Relaxed surfaces of ZrCu2As2 (P-3m1)

Miller indices refer to the conventional cell with roughly a = 4.0 Å, c = 6.4 Å. A slab's termination, or an adsorbate's site, needn't be the most stable one. Unless it was free, the lattice is the bulk crystal's, which may come from another functional.

A (01-11) slab (10 As, 10 Cu and 5 Zr atoms), relaxed in r2SCAN:
25
Lattice="3.9483 0 0 -1.9742 7.2053 0 0 0 28.8806" pbc="T T F"
As 0 5.455 7.967
Cu 1.974 4.279 8.329
As 1.974 1.903 8.538
Zr 1.974 7.204 8.662
Cu 0 3.055 9.321
Cu 0 5.709 10.407
As 1.974 6.905 11.236
Zr 1.974 1.704 11.387
As 0 3.593 11.669
Cu 1.974 4.722 12.384
Cu 0 0.131 13.571
As 1.974 1.331 14.149
Zr 0 3.245 14.44
As 1.974 5.16 14.732
Cu 0 6.359 15.31
Cu 1.974 1.769 16.496
As 0 2.898 17.212
Zr 1.974 4.786 17.493
As 0 6.791 17.644
Cu 0 0.782 18.474
Cu 0 3.436 19.559
Zr 0 6.492 20.218
As 1.974 4.587 20.343
Cu 1.974 2.212 20.551
As 0 1.035 20.913

A (0001) slab (4 As, 4 Cu and 2 Zr atoms), relaxed in r2SCAN:
10
Lattice="3.9483 0 0 -1.9742 3.4193 0 0 0 25.9183" pbc="T T F"
As 1.974 1.14 8.065
Cu 0 2.28 8.06
Zr 0 0 9.802
As 0 2.28 11.368
Cu 1.974 1.14 12.074
Cu 0 2.28 13.844
As 1.974 1.14 14.55
Zr 0 0 16.116
Cu 1.974 1.14 17.859
As 0 2.28 17.854

A (01-12) slab (12 As, 12 Cu and 6 Zr atoms), relaxed in r2SCAN:
30
Lattice="3.9483 0 0 0 9.327 0 0 0 27.3882" pbc="T T F"
As 1.974 1.879 7.389
Cu 0 2.921 8.043
As 1.974 7.52 7.972
Zr 0 0.075 8.08
Cu 0 6.492 8.584
As 0 4.453 9.796
Cu 1.974 5.803 10.027
Zr 1.974 2.54 10.162
Cu 1.974 8.523 10.227
As 0 0.583 10.64
As 1.974 6.936 12.142
Zr 0 5.024 12.524
Cu 0 8.234 12.457
Cu 0 1.779 12.699
As 1.974 3.11 12.87
As 0 0.098 14.518
Cu 1.974 1.43 14.689
Cu 1.974 4.302 14.931
Zr 1.974 7.511 14.864
As 0 5.599 15.246
As 1.974 2.626 16.748
Zr 0 0.669 17.226
Cu 0 4.013 17.161
Cu 0 6.732 17.361
As 1.974 8.082 17.592
Cu 1.974 6.044 18.804
Cu 1.974 0.288 19.345
Zr 1.974 3.134 19.308
As 0 5.015 19.416
As 0 1.33 20

A (01-13) slab (12 As, 12 Cu and 6 Zr atoms), relaxed in r2SCAN:
30
Lattice="3.9483 0 0 -1.9742 12.0603 0 0 0 25.4854" pbc="T T F"
As 1.974 1.706 7.394
Cu 0 2.851 7.842
Zr 0 0.069 8.415
As 0 10.259 8.682
As 0 4.771 9.137
Cu 1.974 9.423 9.543
Cu 1.974 5.77 9.754
Zr 1.974 2.906 9.964
Cu 0 11.681 10.702
As 0 1.073 10.821
As 1.974 7.64 11.103
Cu 0 9.015 11.065
Zr 0 5.796 11.866
Cu 0 2.696 12.546
As 1.974 4.004 12.562
As 0 10.537 12.923
Cu 1.974 11.845 12.939
Zr 1.974 8.746 13.62
Cu 1.974 5.526 14.42
As 0 6.902 14.383
As 0 1.408 14.664
Cu 1.974 2.86 14.784
Zr 0 11.635 15.521
Cu 0 8.771 15.732
Cu 0 5.119 15.943
As 1.974 9.77 16.348
As 1.974 4.282 16.803
Zr 0 2.413 17.07
Cu 1.974 11.69 17.644
As 1.974 0.776 18.091
